Relaxed crystal structures

Au2Al3Si (Pn-3m), relaxed in r2SCAN:
{"group": "Pn-3m", "origin": 2, "cell": {"a": 5.974}, "sites": [["Si", "2a", 0.25, 0.25, 0.25], ["Au", "4b", 0, 0, 0], ["Al", "6d", 0.25, 0.75, 0.75]]}

IrAu15Al32 (Im-3m), relaxed in r2SCAN:
{"group": "Im-3m", "cell": {"a": 12.006}, "sites": [["Ir", "2a", 0, 0, 0], ["Au", "6b", 0, 0.5, 0.5], ["Au", "24h", 0, 0.2503, 0.2503], ["Al", "16f", 0.1206, 0.1206, 0.1206], ["Al", "48k", 0.1249, 0.1249, 0.374]]}

Au2Al3Ge (Pn-3m), relaxed in r2SCAN:
{"group": "Pn-3m", "origin": 2, "cell": {"a": 6.046}, "sites": [["Ge", "2a", 0.25, 0.25, 0.25], ["Au", "4b", 0, 0, 0], ["Al", "6d", 0.25, 0.75, 0.75]]}

Au2Al3Ge (R3m), relaxed in r2SCAN:
{"group": "R3m", "cell": {"a": 4.26, "c": 20.983}, "sites": [["Au", "3a", 0, 0, 0], ["Au", "3a", 0, 0, 0.5029], ["Ge", "3a", 0, 0, 0.1246], ["Al", "3a", 0, 0, 0.3735], ["Al", "3a", 0, 0, 0.6271], ["Al", "3a", 0, 0, 0.8785]]}

PdAu17Al36 (P4/mmm), relaxed in r2SCAN:
{"group": "P4/mmm", "cell": {"a": 12.741, "c": 6.003}, "sites": [["Pd", "1a", 0, 0, 0], ["Au", "4l", 0.333, 0, 0], ["Au", "4j", 0.3332, 0.3332, 0], ["Au", "1d", 0.5, 0.5, 0.5], ["Au", "4k", 0.1663, 0.1663, 0.5], ["Au", "4o", 0.1665, 0.5, 0.5], ["Al", "8s", 0.1633, 0, 0.2454], ["Al", "4i", 0, 0.5, 0.2497], ["Al", "16u", 0.1664, 0.3331, 0.2502], ["Al", "8t", 0.3332, 0.5, 0.25]]}

Au5Al12Si (C2/m), relaxed in r2SCAN:
{"group": "C2/m", "cell": {"a": 7.354, "b": 12.72, "c": 7.349, "beta": 109.7}, "sites": [["Si", "2a", 0, 0, 0], ["Au", "4g", 0, 0.3327, 0], ["Au", "2d", 0, 0.5, 0.5], ["Au", "4h", 0, 0.1649, 0.5], ["Al", "4i", 0.1282, 0, 0.3798], ["Al", "4i", 0.381, 0, 0.1273], ["Al", "8j", 0.1248, 0.332, 0.3779], ["Al", "8j", 0.126, 0.168, 0.8722]]}

Au5Ga6Al6Si (Cm), relaxed in r2SCAN:
{"group": "Cm", "cell": {"a": 7.376, "b": 12.774, "c": 7.366, "beta": 109.6}, "sites": [["Si", "2a", -0.001, 0, -0.0005], ["Au", "4b", -0.0007, 0.3326, 0.0008], ["Au", "2a", 0.0003, 0.5, 0.5004], ["Au", "4b", -0.0006, 0.1642, 0.5], ["Al", "2a", 0.129, 0, 0.3818], ["Al", "2a", 0.616, 0, 0.8727], ["Al", "4b", 0.1244, 0.3318, 0.3784], ["Al", "4b", 0.126, 0.1693, 0.8718], ["Ga", "2a", 0.8742, 0, 0.6301], ["Ga", "2a", 0.3703, 0, 0.1244], ["Ga", "4b", 0.875, 0.3315, 0.6213], ["Ga", "4b", 0.8768, 0.1634, 0.1252]]}

Au7Al16As (Fm-3m), relaxed in r2SCAN:
{"group": "Fm-3m", "cell": {"a": 12.05}, "sites": [["As", "4a", 0, 0, 0], ["Au", "4b", 0.5, 0.5, 0.5], ["Au", "24d", 0, 0.25, 0.25], ["Al", "32f", 0.1326, 0.1326, 0.1326], ["Al", "32f", 0.3765, 0.3765, 0.3765]]}

Cu2Au3Al12Si (C2/m), relaxed in r2SCAN:
{"group": "C2/m", "cell": {"a": 7.243, "b": 12.532, "c": 7.252, "beta": 109.58}, "sites": [["Si", "2a", 0, 0, 0], ["Cu", "4g", 0, 0.333, 0], ["Au", "2d", 0, 0.5, 0.5], ["Au", "4h", 0, 0.1663, 0.5], ["Al", "4i", 0.1274, 0, 0.3782], ["Al", "4i", 0.3869, 0, 0.1216], ["Al", "8j", 0.1211, 0.3323, 0.3654], ["Al", "8j", 0.1323, 0.1726, 0.8781]]}

Au3GaAl8 (Pm-3m), relaxed in r2SCAN:
{"group": "Pm-3m", "cell": {"a": 6.007}, "sites": [["Ga", "1a", 0, 0, 0], ["Au", "3c", 0, 0.5, 0.5], ["Al", "8g", 0.2522, 0.2522, 0.2522]]}

Au3GaAl8 (Pm-3m), relaxed in revTPSS:
{"group": "Pm-3m", "cell": {"a": 6.007}, "sites": [["Ga", "1a", 0, 0, 0], ["Au", "3c", 0, 0.5, 0.5], ["Al", "8g", 0.2523, 0.2523, 0.2523]]}

Au3GaAl8 (I4/mmm), relaxed in r2SCAN:
{"group": "I4/mmm", "cell": {"a": 5.993, "c": 12.059}, "sites": [["Ga", "2a", 0, 0, 0], ["Au", "2b", 0, 0, 0.5], ["Au", "4d", 0, 0.5, 0.25], ["Al", "16m", 0.2518, 0.2518, 0.1262]]}

Au3GaAl8 (R3m), relaxed in r2SCAN:
{"group": "R3m", "cell": {"a": 8.575, "c": 10.407}, "sites": [["Al", "3a", 0, 0, 0], ["Au", "9b", 0.5023, 0.4977, -0.0025], ["Ga", "3a", 0, 0, 0.2503], ["Al", "3a", 0, 0, 0.7429], ["Al", "9b", 0.1714, 0.8286, 0.08], ["Al", "9b", 0.8313, 0.1687, 0.9139]]}
